Relaxed point defects in Ir3Si5 (P21/c)

Each is one defect in a periodic cell, named by the atoms that it adds and removes. Nearby atoms may have rearranged, and its site needn't be the most stable one. Unless it was free, the lattice is the bulk crystal's, which may come from another functional.

One interstitial Br atom (BrIr48Si80, charge +4, atomic moments summing to 0.8 μB), loosely relaxed in r2SCAN:
129
Lattice="-5.1598 0 10.3474 -12.8536 0 0.0011 0 -14.2235 0" pbc="T T T"
Ir -8.052 -9.505 0.074
Ir -1.587 -9.425 0.076
Si -10.626 -0.932 0.089
Si -4.224 -0.907 0.121
Si -7.27 -4.864 0.717
Si -0.842 -4.845 0.717
Si -8.504 -7.273 0.8
Si -2.105 -7.225 0.813
Ir -10.611 -12.789 1.041
Si -13.05 -12.082 0.974
Si -6.571 -12.103 0.975
Ir -10.629 -8.516 1.058
Ir -4.221 -8.439 1.097
Si -7.873 -1.633 1.14
Si -1.455 -1.602 1.149
Ir -4.25 -12.823 1.189
Ir -5.601 -2.377 1.407
Ir -12.028 -2.348 1.389
Si -3.255 -10.633 1.496
Si -11.617 -6.312 1.721
Si -5.209 -6.293 1.727
Si -6.488 -8.68 1.793
Si -12.95 -8.605 1.776
Si -9.615 -10.724 1.925
Si -10.307 -3.979 2.015
Si -3.874 -3.986 2.015
Si -5.812 -0.191 2.147
Si -12.224 -0.13 2.124
Ir -8.087 -13.61 2.348
Ir -1.689 -13.588 2.389
Ir -8.014 -3.602 2.544
Ir -1.582 -3.584 2.542
Ir -14.01 -10.661 2.648
Ir -7.411 -10.718 2.705
Ir -13.772 -6.482 2.835
Ir -7.36 -6.52 2.831
Si -9.657 -7.285 3.059
Si -3.229 -7.271 3.069
Si -5.123 -11.119 3.219
Si -10.222 -13.461 3.44
Si -8.981 -1.57 3.406
Si -2.556 -1.556 3.416
Si -3.845 -13.427 3.504
Br -11.79 -10.852 3.628
Si -12.24 -3.533 3.69
Si -5.814 -3.534 3.703
Ir -3.466 -9.459 3.856
Ir -9.75 -9.393 3.969
Ir -11.209 -5.719 4.041
Ir -4.786 -5.716 4.045
Si -7.512 -8.694 4.107
Si -14.074 -8.644 4.077
Ir -11.256 -1.345 4.101
Ir -4.828 -1.333 4.123
Si -8.869 -4.981 4.244
Si -2.448 -4.96 4.246
Si -13.381 -0.155 4.406
Si -6.96 -0.16 4.408
Si -14.67 -12.029 4.497
Si -8.145 -12.032 4.52
Si -4.821 -7.979 5.115
Ir -13.904 -2.35 5.121
Ir -7.484 -2.339 5.124
Si -11.186 -7.907 5.199
Ir -10.462 -12.023 5.337
Ir -4.115 -11.875 5.304
Si -13.249 -6.215 5.271
Si -6.817 -6.202 5.284
Si -9.836 -2.267 5.883
Si -3.408 -2.269 5.885
Si -11.06 -14.162 5.987
Si -4.638 -14.102 5.978
Si -15.635 -9.25 6.145
Si -9.124 -9.194 6.248
Ir -13.187 -12.92 6.288
Ir -6.742 -12.907 6.288
Ir -13.255 -8.546 6.341
Si -10.482 -5.475 6.317
Si -4.045 -5.502 6.315
Ir -6.812 -8.502 6.38
Ir -14.616 -4.762 6.567
Ir -8.2 -4.738 6.564
Si -12.135 -10.744 6.681
Si -5.79 -10.697 6.696
Si -14.179 -0.847 6.899
Si -7.768 -0.83 6.899
Si -15.463 -12.737 6.963
Si -8.996 -12.696 7.023
Si -12.887 -3.132 7.191
Si -6.459 -3.137 7.183
Si -14.845 -6.947 7.313
Si -8.43 -6.91 7.325
Ir -4.275 -7.763 7.574
Ir -10.721 -7.726 7.6
Ir -10.594 -3.522 7.714
Ir -4.168 -3.537 7.714
Ir -16.392 -10.675 7.919
Ir -10.01 -10.632 7.871
Ir -16.34 -0.66 7.997
Ir -9.906 -0.631 8.019
Si -13.995 -10.223 8.121
Si -12.193 -14.071 8.249
Si -5.811 -14.085 8.234
Si -7.726 -10.237 8.371
Si -11.584 -5.54 8.594
Si -5.157 -5.544 8.592
Si -12.857 -7.909 8.681
Si -6.487 -7.868 8.656
Si -14.826 -3.599 8.873
Si -8.406 -3.566 8.88
Ir -12.394 -11.865 9.004
Ir -6.003 -11.862 9
Si -16.675 -12.801 9.185
Ir -13.759 -1.44 9.206
Ir -7.354 -1.402 9.225
Si -10.126 -12.636 9.258
Ir -13.855 -5.805 9.302
Ir -7.432 -5.765 9.302
Si -11.425 -2.16 9.438
Si -5.022 -2.156 9.424
Si -17.381 -9.232 9.589
Si -15.986 -6.958 9.581
Si -9.567 -6.948 9.601
Si -10.798 -9.36 9.675
Si -15.402 -10.647 10.087
Si -13.719 -13.411 10.268
Si -7.38 -13.346 10.295
Ir -16.5 -4.783 10.308
Ir -10.078 -4.763 10.304
